Relaxed structures: Fm-3m TiN(100) on P21/c As2Se3(010)

6 cells of TiN(100) on 1 of As2Se3(010), with [001] along [100]; the film is strained by +1.8% and −4.6% in the plane and +0.8% along its normal. The learned potential PET-MAD placed the film on the substrate, for up to three pairs of terminations. DFT then relaxed up to 6 Å on each side of the interface, with the rest of the substrate held and the rest of the film rigid, and the same atoms of each slab alone.

The interface (20 As, 36 N, 30 Se and 36 Ti atoms), relaxed in r2SCAN+rVV10:
122
Lattice="4.3063 0 0 -0.1093 12.1222 0 0 0 50.4" pbc="T T F"
Se 2.314 10.37 7.105
Se 2.379 4.961 7.261
As 3.853 12.05 7.955
As 3.94 3.297 8.097
Se 0.331 7.639 8.154
Se 2.532 1.573 9.094
As 1.745 9.346 9.188
As 1.745 6.024 9.307
Se 0.171 11.004 10.013
Se 0.216 4.325 10.189
Se 4.123 7.921 12.089
Se 4.177 1.185 12.374
As 2.615 6.195 12.937
As 2.608 2.859 13.155
Se 1.805 10.65 13.202
Se 4.013 4.589 14.162
As 0.4 8.92 14.208
As 0.517 0.134 14.427
Se 1.97 7.246 14.989
Se 2.025 1.86 15.274
Se 2.172 10.262 17.08
Se 2.227 4.877 17.365
As 3.68 11.988 17.928
As 3.797 3.203 18.146
Se 0.184 7.533 18.193
Se 2.391 1.472 19.153
As 1.589 9.264 19.199
As 1.582 5.927 19.418
Se 0.02 10.938 19.98
Se 0.074 4.201 20.265
Se 4.123 7.921 22.071
Se 4.177 1.185 22.356
As 2.615 6.195 22.919
As 2.608 2.859 23.137
Se 1.805 10.65 23.184
Se 4.013 4.589 24.144
As 0.4 8.92 24.19
As 0.517 0.134 24.409
Se 1.97 7.246 24.971
Se 2.025 1.86 25.256
Se 2.514 10.285 26.942
Se 2.627 5.159 27.628
As 4.03 11.823 27.564
As 4.008 3.159 27.887
Se 2.715 1.393 28.895
As 2.068 5.533 29.929
Se 0.539 7.438 29.917
As 2.212 9.382 29.975
Se 0.532 11.081 30.009
Se 0.6 3.655 30.085
N 0.463 1.365 32.668
N 2.601 3.385 32.695
N 0.429 5.41 32.718
Ti 0.419 7.428 32.665
N 2.571 7.421 32.683
N 0.374 9.44 32.725
Ti 2.544 9.446 32.68
Ti 0.365 11.469 32.677
N 2.53 11.476 32.684
Ti 2.614 1.364 32.76
Ti 0.429 3.377 32.754
Ti 2.598 5.412 32.778
Ti 0.464 1.36 34.819
N 2.617 1.363 34.765
N 0.447 3.389 34.793
Ti 2.6 3.39 34.828
Ti 0.434 5.417 34.822
N 2.584 5.414 34.792
N 0.414 7.432 34.776
Ti 2.569 7.445 34.816
Ti 0.387 9.448 34.814
N 2.545 9.45 34.78
N 0.374 11.468 34.768
Ti 2.531 11.455 34.814
N 0.465 1.368 36.946
Ti 2.618 1.367 36.892
Ti 0.448 3.388 36.896
Ti 2.584 5.412 36.898
Ti 0.413 7.432 36.906
N 2.565 7.433 36.949
N 0.391 9.451 36.947
Ti 2.54 9.452 36.901
Ti 0.375 11.47 36.898
N 2.526 11.471 36.946
N 2.601 3.389 36.951
N 0.43 5.412 36.95
N 2.62 1.369 39.032
N 0.449 3.389 39.032
N 2.584 5.41 39.032
N 0.412 7.43 39.032
N 2.547 9.451 39.032
N 0.376 11.471 39.032
Ti 0.465 1.37 39.065
Ti 2.6 3.391 39.065
Ti 0.429 5.411 39.065
Ti 2.564 7.431 39.065
Ti 0.393 9.452 39.065
Ti 2.527 11.472 39.065
N 0.465 1.368 41.175
Ti 2.617 1.368 41.152
Ti 0.446 3.388 41.152
N 2.6 3.388 41.175
N 0.429 5.408 41.175
Ti 2.58 5.409 41.152
Ti 0.409 7.429 41.152
N 2.564 7.429 41.175
N 0.393 9.449 41.175
Ti 2.544 9.45 41.152
Ti 0.373 11.47 41.152
N 2.527 11.47 41.175
Ti 0.467 1.368 43.171
Ti 2.602 3.388 43.171
Ti 0.43 5.408 43.171
Ti 2.565 7.429 43.171
Ti 0.394 9.449 43.171
Ti 2.529 11.47 43.171
N 2.62 1.369 43.376
N 0.449 3.389 43.376
N 2.584 5.41 43.376
N 0.413 7.43 43.376
N 2.547 9.45 43.376
N 0.376 11.471 43.376

The strained slab of Fm-3m TiN(100) alone (36 N and 36 Ti atoms), relaxed in r2SCAN+rVV10:
72
Lattice="4.3063 0 0 -0.1093 12.1222 0 0 0 24" pbc="T T F"
N 0.512 1.456 6.645
N 2.647 3.477 6.645
N 0.476 5.497 6.645
N 2.611 7.518 6.645
N 0.44 9.538 6.645
N 2.575 11.558 6.645
Ti 2.665 1.457 6.832
Ti 0.494 3.477 6.832
Ti 2.629 5.497 6.832
Ti 0.458 7.518 6.832
Ti 2.593 9.538 6.832
Ti 0.421 11.558 6.832
N 2.665 1.457 8.812
N 0.494 3.477 8.812
N 2.629 5.497 8.812
N 0.458 7.518 8.812
N 2.593 9.538 8.812
N 0.421 11.558 8.812
Ti 0.512 1.457 8.861
Ti 2.647 3.477 8.861
Ti 0.476 5.497 8.861
Ti 2.611 7.518 8.861
Ti 0.439 9.538 8.861
Ti 2.575 11.558 8.861
Ti 2.666 1.457 10.914
Ti 0.494 3.477 10.914
Ti 2.629 5.497 10.914
Ti 0.458 7.518 10.914
Ti 2.593 9.538 10.914
Ti 0.422 11.558 10.914
N 0.513 1.457 10.975
N 2.647 3.477 10.975
N 0.476 5.497 10.975
N 2.611 7.518 10.975
N 0.44 9.538 10.975
N 2.575 11.558 10.975
N 2.667 1.456 13.05
N 0.495 3.476 13.05
N 2.63 5.497 13.05
N 0.459 7.517 13.05
N 2.594 9.537 13.05
N 0.422 11.558 13.05
Ti 0.512 1.457 13.083
Ti 2.647 3.477 13.083
Ti 0.476 5.498 13.083
Ti 2.611 7.518 13.083
Ti 0.439 9.538 13.083
Ti 2.574 11.559 13.083
N 0.512 1.454 15.193
Ti 2.663 1.455 15.17
Ti 0.492 3.475 15.17
N 2.647 3.475 15.193
N 0.476 5.495 15.193
Ti 2.627 5.495 15.17
Ti 0.456 7.516 15.17
N 2.611 7.515 15.193
N 0.439 9.536 15.193
Ti 2.591 9.536 15.17
Ti 0.419 11.557 15.17
N 2.574 11.556 15.193
Ti 0.513 1.454 17.189
Ti 2.648 3.475 17.189
Ti 0.477 5.495 17.189
Ti 2.612 7.516 17.189
Ti 0.44 9.536 17.189
Ti 2.575 11.556 17.189
N 2.667 1.456 17.394
N 0.496 3.476 17.394
N 2.631 5.496 17.394
N 0.459 7.517 17.394
N 2.594 9.537 17.394
N 0.423 11.558 17.394
